Relaxed crystal structures

Y2Ni2S5 (P4/mmm), relaxed in r2SCAN+rVV10:
{"group": "P4/mmm", "cell": {"a": 3.687, "c": 13.863}, "sites": [["Y", "2g", 0, 0, 0.1822], ["Ni", "2e", 0, 0.5, 0.5], ["S", "1a", 0, 0, 0], ["S", "2g", 0, 0, 0.4024], ["S", "2h", 0.5, 0.5, 0.2272]]}

Y2Ni2S5 (P42/m), relaxed in r2SCAN+rVV10:
{"group": "P4_2/m", "cell": {"a": 7.407, "c": 6.273}, "sites": [["Y", "4j", 0.2714, 0.1152, 0], ["Ni", "4j", 0.3285, 0.5886, 0], ["S", "8k", 0.2125, 0.413, 0.2568], ["S", "2e", 0, 0, 0.25]]}

Y2Ni2S5 (Cmcm), relaxed in r2SCAN+rVV10:
{"group": "Cmcm", "cell": {"a": 3.655, "b": 11.741, "c": 16.038}, "sites": [["Y", "4a", 0, 0, 0], ["Y", "4c", 0, 0.4943, 0.25], ["Ni", "8f", 0, 0.2509, 0.1215], ["S", "4c", 0, 0.1634, 0.25], ["S", "8f", 0, 0.3614, 0.5674], ["S", "8f", 0, 0.1162, 0.6451]]}

Y2Ni2S5 (Cmc21), relaxed in r2SCAN+rVV10:
{"group": "Cmc2_1", "cell": {"a": 3.716, "b": 16.171, "c": 10.644}, "sites": [["Y", "4a", 0, 0.1202, 0.821], ["Y", "4a", 0, 0.1148, 0.2064], ["Ni", "4a", 0, 0.7928, 0.0067], ["Ni", "4a", 0, 0.4076, 0.0304], ["S", "4a", 0, 0.9637, 0.9447], ["S", "4a", 0, 0.6494, 0.0112], ["S", "4a", 0, 0.2938, 0.1622], ["S", "4a", 0, 0.2991, 0.8599], ["S", "4a", 0, 0.486, 0.2105]]}

Y2Ni2S5 (R3), relaxed in r2SCAN+rVV10:
{"group": "R3", "cell": {"a": 6.891, "c": 107.412}, "sites": [["Y", "3a", 0, 0, 0.1175], ["Y", "3a", 0, 0, 0.1702], ["Y", "3a", 0, 0, 0.2048], ["Y", "3a", 0, 0, 0.2557], ["Y", "3a", 0, 0, 0.2904], ["Y", "3a", 0, 0, 0.7815], ["Y", "3a", 0, 0, 0.815], ["Y", "3a", 0, 0, 0.8655], ["Y", "3a", 0, 0, 0.9], ["Y", "3a", 0, 0, 0.9507], ["Y", "3a", 0, 0, 0.9841], ["Y", "3a", 0, 0, 0.4748], ["Y", "3a", 0, 0, 0.5097], ["Y", "3a", 0, 0, 0.5607], ["Y", "3a", 0, 0, 0.5953], ["Y", "3a", 0, 0, 0.6485], ["Ni", "3a", 0, 0, 0.0124], ["Ni", "3a", 0, 0, 0.037], ["Ni", "3a", 0, 0, 0.062], ["Ni", "3a", 0, 0, 0.0867], ["Ni", "9b", 0.5032, 0.0117, 0.0127], ["Ni", "9b", 0.4986, -0.0017, 0.0375], ["Ni", "9b", 0.5007, 0.0018, 0.0625], ["Ni", "9b", 0.4937, -0.0101, 0.0881], ["S", "9b", 0.8397, 0.6588, 0.0001], ["S", "9b", 0.1698, 0.341, 0.0242], ["S", "9b", 0.8343, 0.6681, 0.0495], ["S", "9b", 0.1666, 0.3343, 0.0744], ["S", "9b", 0.8424, 0.6753, 0.0991], ["S", "3a", 0, 0, 0.6921], ["S", "3a", 0, 0, 0.383], ["S", "3a", 0, 0, 0.7415], ["S", "3a", 0, 0, 0.4327], ["S", "9b", 0.9656, 0.3184, 0.1312], ["S", "9b", 0.0343, 0.6668, 0.1592], ["S", "9b", 0.3012, 0.0008, 0.1876], ["S", "9b", 0.3652, 0.3329, 0.2162], ["S", "9b", 0.6333, 0.6655, 0.2448], ["S", "9b", 0.7006, 0.0015, 0.2732], ["S", "9b", 0.9818, 0.3449, 0.3015]]}

Y2Ni2S5 (R32), relaxed in r2SCAN+rVV10:
{"group": "R32", "cell": {"a": 6.835, "c": 99.886}, "sites": [["Y", "6c", 0, 0, 0.117], ["Y", "6c", 0, 0, 0.1543], ["Y", "6c", 0, 0, 0.2099], ["Y", "6c", 0, 0, 0.2475], ["Y", "6c", 0, 0, 0.3897], ["Y", "6c", 0, 0, 0.4262], ["Y", "6c", 0, 0, 0.4814], ["Ni", "3a", 0, 0, 0], ["Ni", "6c", 0, 0, 0.0271], ["Ni", "6c", 0, 0, 0.0687], ["Ni", "9d", 0.4991, 0, 0], ["Ni", "18f", 0.021, 0.5068, 0.0268], ["S", "6c", 0, 0, 0.3463], ["S", "9e", 0.6978, 0, 0.5], ["S", "18f", 0.0003, 0.7, 0.7714], ["S", "18f", 0.001, 0.3023, 0.1357], ["S", "18f", 0.0069, 0.3669, 0.2589], ["S", "18f", 0.0073, 0.503, 0.3471], ["S", "18f", 0.008, 0.5145, 0.7063]]}

Y2Ni2S5 (P3), relaxed in r2SCAN+rVV10:
{"group": "P3", "cell": {"a": 6.88, "c": 35.868}, "sites": [["Y", "1a", 0, 0, 0.3538], ["Y", "1a", 0, 0, 0.512], ["Y", "1a", 0, 0, 0.6156], ["Y", "1a", 0, 0, 0.7687], ["Y", "1a", 0, 0, 0.8725], ["Y", "1c", "2/3", "1/3", 0.3458], ["Y", "1c", "2/3", "1/3", 0.4462], ["Y", "1c", "2/3", "1/3", 0.5979], ["Y", "1c", "2/3", "1/3", 0.7013], ["Y", "1c", "2/3", "1/3", 0.8538], ["Y", "1c", "2/3", "1/3", 0.9542], ["Y", "1b", "1/3", "2/3", 0.4257], ["Y", "1b", "1/3", "2/3", 0.5302], ["Y", "1b", "1/3", "2/3", 0.6834], ["Y", "1b", "1/3", "2/3", 0.7871], ["Y", "1b", "1/3", "2/3", 0.9462], ["Ni", "1b", "1/3", "2/3", 0.0382], ["Ni", "1b", "1/3", "2/3", 0.1112], ["Ni", "1b", "1/3", "2/3", 0.1862], ["Ni", "1a", 0, 0, 0.2616], ["Ni", "3d", 0.8256, 0.6567, 0.0376], ["Ni", "3d", 0.8338, 0.6684, 0.1123], ["Ni", "3d", 0.8325, 0.6653, 0.1869], ["Ni", "3d", 0.4937, -0.0099, 0.2662], ["S", "3d", 0.5079, -0.0076, 0.001], ["S", "3d", 0.1609, 0.3237, 0.0731], ["S", "1c", "2/3", "1/3", 0.0755], ["S", "3d", 0.4996, -0.0013, 0.1486], ["S", "1a", 0, 0, 0.1496], ["S", "3d", 0.1673, 0.3357, 0.2241], ["S", "1c", "2/3", "1/3", 0.2251], ["S", "3d", 0.8423, 0.6754, 0.2987], ["S", "1b", "1/3", "2/3", 0.2998], ["S", "3d", 0.9656, 0.3183, 0.3948], ["S", "3d", 0.0342, 0.6669, 0.4788], ["S", "3d", 0.3014, 0.0008, 0.5642], ["S", "3d", 0.3651, 0.3329, 0.6499], ["S", "3d", 0.6337, 0.6657, 0.7356], ["S", "3d", 0.7002, 0.0014, 0.8208], ["S", "3d", 0.98, 0.3433, 0.9059]]}

Y2Ni2S5 (Pnma), relaxed in r2SCAN+rVV10:
{"group": "Pnma", "cell": {"a": 10.666, "b": 3.71, "c": 16.196}, "sites": [["Y", "4c", 0.5618, 0.75, 0.3677], ["Y", "4c", 0.9479, 0.75, 0.3678], ["Ni", "4c", 0.7461, 0.75, 0.0429], ["Ni", "4c", 0.771, 0.25, 0.1586], ["S", "4c", 0.6837, 0.75, 0.2128], ["S", "4c", 0.7517, 0.25, 0.3994], ["S", "4c", 0.9022, 0.25, 0.0458], ["S", "4c", 0.6, 0.25, 0.0467], ["S", "4c", 0.9502, 0.25, 0.2379]]}

Y2Ni2S5 (Cmc21), relaxed in r2SCAN:
{"group": "Cmc2_1", "cell": {"a": 3.728, "b": 16.232, "c": 10.71}, "sites": [["Y", "4a", 0, 0.1195, 0.821], ["Y", "4a", 0, 0.1155, 0.2065], ["Ni", "4a", 0, 0.7925, 0.0054], ["Ni", "4a", 0, 0.408, 0.03], ["S", "4a", 0, 0.9629, 0.9433], ["S", "4a", 0, 0.6494, 0.0108], ["S", "4a", 0, 0.2946, 0.1614], ["S", "4a", 0, 0.2985, 0.8594], ["S", "4a", 0, 0.4865, 0.2097]]}

Y2Ni2S5 (Immm), relaxed in r2SCAN+rVV10:
{"group": "Immm", "cell": {"a": 3.677, "b": 10.076, "c": 17.136}, "sites": [["Y", "8l", 0, 0.2818, 0.3741], ["Ni", "2a", 0, 0, 0], ["Ni", "2d", 0.5, 0, 0.5], ["Ni", "4i", 0, 0, 0.2914], ["S", "4g", 0, 0.2252, 0], ["S", "4i", 0, 0, 0.1312], ["S", "4i", 0, 0, 0.4218], ["S", "8l", 0, 0.3528, 0.2161]]}
